Relaxed structures: P63/mmc Hf(10-11) on P21/c Ca3WO6(10-1)

5 cells of Hf(10-11) on 2 of Ca3WO6(10-1), with [1-543] along [111]; the film is strained by +1.4% and +0.1% in the plane and −0.4% along its normal. The learned potential PET-MAD placed the film on the substrate, for up to three pairs of terminations. DFT then relaxed up to 6 Å on each side of the interface, with the rest of the substrate held and the rest of the film rigid, and the same atoms of each slab alone.

The strained slab of P63/mmc Hf(10-11) alone (Hf50), relaxed in r2SCAN+rVV10:
50
Lattice="5.8114 7.9672 0 -5.8114 7.9672 0 0 0 23.04" pbc="T T F"
Hf -1.134 1.87 6.593
Hf -1.134 5.057 6.593
Hf 4.677 6.65 6.592
Hf -1.134 8.244 6.593
Hf -1.134 11.431 6.592
Hf 2.066 5.056 6.99
Hf -3.746 6.649 6.99
Hf 2.066 8.242 6.99
Hf -3.746 9.836 6.99
Hf 2.066 11.43 6.99
Hf 0.176 0.276 8.886
Hf 0.176 3.463 8.886
Hf 0.176 6.65 8.886
Hf 0.176 9.837 8.886
Hf 0.176 13.024 8.886
Hf -2.492 5.056 9.299
Hf 3.319 6.649 9.299
Hf -2.492 8.243 9.299
Hf 3.319 9.836 9.299
Hf -2.492 11.43 9.299
Hf 1.573 5.056 11.319
Hf -4.239 6.65 11.319
Hf 1.573 8.243 11.319
Hf -4.239 9.836 11.319
Hf 1.573 11.43 11.319
Hf -1.109 3.463 11.72
Hf -1.109 6.65 11.72
Hf 4.702 8.243 11.72
Hf -1.109 9.836 11.72
Hf -1.109 13.023 11.72
Hf -2.916 5.054 13.72
Hf 2.895 6.647 13.72
Hf -2.916 8.241 13.72
Hf 2.895 9.834 13.72
Hf -2.916 11.428 13.72
Hf 0.231 1.873 14.195
Hf 0.231 5.06 14.195
Hf 0.231 8.247 14.195
Hf 0.231 11.433 14.195
Hf 0.231 14.62 14.195
Hf -1.676 3.458 16.064
Hf -1.676 6.645 16.064
Hf 4.136 8.239 16.064
Hf -1.676 9.832 16.064
Hf -1.676 13.019 16.064
Hf 1.526 3.455 16.426
Hf 1.526 6.642 16.426
Hf -4.285 8.235 16.426
Hf 1.526 9.829 16.426
Hf 1.526 13.015 16.426

The interface (Ca42Hf50O84W14), relaxed in r2SCAN+rVV10:
190
Lattice="5.8114 7.9672 0 -5.8114 7.9672 0 0 0 44.8" pbc="T T F"
O -1.133 3.481 7.068
O -1.133 11.448 7.068
O 1.676 3.552 7.675
O 1.676 11.519 7.675
O 0.28 5.779 8.037
O 0.28 13.746 8.037
W 0.022 3.929 8.337
W 0.022 11.896 8.337
Ca -2.519 10.294 8.607
Ca 3.292 10.294 8.607
Ca -0.103 7.863 8.678
Ca 5.709 7.863 8.678
Ca -3.328 5.66 8.864
Ca 2.484 5.66 8.864
O -0.234 2.057 9.067
O -0.234 10.024 9.067
O -2.108 7.559 9.52
O 3.703 7.559 9.52
O -1.617 4.346 9.554
O -1.617 12.313 9.554
O 1.029 4.245 10.163
O 1.029 12.212 10.163
O -4.594 7.358 10.401
O 1.217 7.358 10.401
O -3.225 9.721 10.697
O 2.586 9.721 10.697
Ca -0.326 5.728 11.18
Ca -0.326 13.696 11.18
Ca 0.319 2.082 11.271
W -2.935 7.927 11.274
W 2.876 7.927 11.274
Ca 0.319 10.049 11.271
Ca -2.933 11.89 11.386
Ca 2.878 11.89 11.386
O -2.6 6.125 11.856
O 3.211 6.125 11.856
O -1.306 8.452 12.118
O 4.505 8.452 12.118
O -1.035 3.496 12.516
O -1.035 11.463 12.516
O -3.922 8.296 12.86
O 1.89 8.296 12.86
O 1.604 3.344 13.131
O 1.604 11.311 13.131
O 0.311 5.707 13.409
O 0.311 13.674 13.409
W 0 3.916 14.049
Ca 0 7.899 14.049
Ca -2.558 9.842 13.956
Ca 3.253 9.842 13.956
W 0 11.883 14.049
Ca 0 15.867 14.049
Ca -3.253 5.956 14.141
Ca 2.558 5.956 14.141
O -0.311 2.125 14.688
O -0.311 10.092 14.688
O -1.604 4.488 14.966
O -1.604 12.455 14.966
O -1.89 7.502 15.237
O 3.922 7.502 15.237
O 1.016 4.33 15.619
O 1.016 12.297 15.619
O -4.51 7.344 15.89
O 1.302 7.344 15.89
O -3.217 9.707 16.169
O 2.595 9.707 16.169
Ca -0.348 5.876 16.715
Ca -0.348 13.843 16.715
W -2.906 7.916 16.807
W 2.906 7.916 16.807
Ca -2.906 11.9 16.807
Ca 2.906 11.9 16.807
Ca 0.348 1.99 16.9
Ca 0.348 9.957 16.9
O -2.595 6.125 17.447
O 3.217 6.125 17.447
O -1.302 8.488 17.725
O 4.51 8.488 17.725
O -1.016 3.536 17.996
O -1.016 11.503 17.996
O -3.921 8.33 18.378
O 1.89 8.33 18.378
O 1.604 3.378 18.649
O 1.604 11.345 18.649
O 0.311 5.741 18.927
O 0.311 13.708 18.927
Ca -2.558 9.876 19.474
Ca 3.253 9.876 19.474
W 0 3.95 19.567
Ca 0 7.933 19.567
W 0 11.917 19.567
Ca 0 15.9 19.567
Ca -3.253 5.99 19.659
Ca 2.558 5.99 19.659
O -0.311 2.159 20.206
O -0.311 10.126 20.206
O -1.604 4.522 20.484
O -1.604 12.489 20.484
O -1.89 7.536 20.755
O 3.921 7.536 20.755
O 1.041 4.334 21.141
O 0.991 12.332 21.16
O -4.502 7.373 21.382
O 1.266 7.403 21.433
O 2.553 9.751 21.61
O -3.17 9.726 21.733
Ca -0.316 5.863 22.241
Ca -0.385 13.955 22.176
W -2.915 7.918 22.317
W 2.9 7.989 22.331
Ca -2.855 11.9 22.332
Ca 2.919 11.88 22.31
Ca 0.357 2.096 22.413
Ca 0.294 9.9 22.377
O -2.594 6.109 22.896
O 3.17 6.179 22.943
O 4.536 8.533 23.156
O -1.307 8.413 23.343
O -0.978 3.735 23.493
O -1.038 11.307 23.706
O -3.953 8.238 23.915
O 1.893 8.571 23.852
O 1.632 3.312 24.151
O 1.785 11.707 24.33
O 0.601 5.738 24.446
O -0.162 13.792 24.475
Ca -3.258 6.111 25.035
Ca 0.153 7.833 25.002
Ca 5.671 8.054 25.018
Ca -2.5 9.902 24.976
W 0.026 4.024 25.062
Ca 2.914 5.578 25.137
W 0.118 12.011 25.13
Ca 2.842 9.994 25.443
O -0.538 2.256 25.754
O 0.383 9.994 26.157
O -1.426 4.844 26.25
O -1.571 11.919 26.303
O 1.266 3.934 26.704
O 1.091 13.239 26.695
Hf 0.293 2.078 27.7
Hf 0.264 5.425 27.823
Hf 0.296 11.55 27.756
Hf 0.327 8.592 27.923
Hf -2.725 5.039 28.023
Hf -2.795 11.633 28.029
Hf 0.336 14.795 27.987
Hf -2.832 8.43 28.242
Hf 3.044 7.105 28.29
Hf 3.131 10.019 28.696
Hf -0.903 3.785 30.215
Hf -0.957 6.876 30.202
Hf -0.986 10.043 30.192
Hf -0.966 13.238 30.198
Hf 4.945 8.375 30.322
Hf 1.733 5.303 30.585
Hf -4.037 6.8 30.605
Hf -4.063 10.062 30.556
Hf 1.708 11.674 30.612
Hf 1.695 8.417 30.692
Hf -2.3 5.27 32.64
Hf 3.511 6.864 32.64
Hf -2.3 8.457 32.64
Hf 3.511 10.051 32.64
Hf -2.3 11.644 32.64
Hf 0.381 3.677 33.041
Hf 0.381 6.864 33.041
Hf -5.43 8.457 33.041
Hf 0.381 10.051 33.041
Hf 0.381 13.238 33.041
Hf 2.188 5.268 35.041
Hf -3.623 6.862 35.041
Hf 2.188 8.455 35.041
Hf -3.623 10.049 35.041
Hf 2.188 11.642 35.041
Hf -0.959 2.087 35.516
Hf -0.959 5.274 35.516
Hf 4.852 6.867 35.516
Hf -0.959 8.461 35.516
Hf -0.959 11.648 35.516
Hf 0.948 3.673 37.385
Hf 0.948 6.86 37.385
Hf -4.863 8.453 37.385
Hf 0.948 10.046 37.385
Hf 0.948 13.233 37.385
Hf -2.254 3.669 37.747
Hf 3.558 5.262 37.747
Hf -2.254 6.856 37.747
Hf 3.558 8.449 37.747
Hf -2.254 10.043 37.747
